Relaxed crystal structures

MgSn2(BO3)2 (P-3), relaxed in r2SCAN+rVV10:
{"group": "P-3", "cell": {"a": 4.774, "c": 7.513}, "sites": [["Mg", "1a", 0, 0, 0], ["B", "2d", "1/3", "2/3", 0.1652], ["Sn", "2d", "2/3", "1/3", 0.3228], ["O", "6g", 0.6277, 0.6792, 0.1667]]}

Sn3(BO3)F3 (R3), relaxed in r2SCAN+rVV10:
{"group": "R3", "cell": {"a": 12.251, "c": 3.597}, "sites": [["Sn", "9b", 0.0755, 0.5477, 0], ["B", "3a", 0, 0, 0.876], ["O", "9b", 0.0504, 0.9213, 0.8711], ["F", "9b", 0.1307, 0.4114, -0.0061]]}

Sn2(BO3)F (P321), relaxed in r2SCAN+rVV10:
{"group": "P321", "cell": {"a": 4.721, "c": 4.903}, "sites": [["Sn", "2d", "1/3", "2/3", 0.2823], ["B", "1a", 0, 0, 0], ["O", "3e", 0.2929, 0, 0], ["F", "1b", 0, 0, 0.5]]}
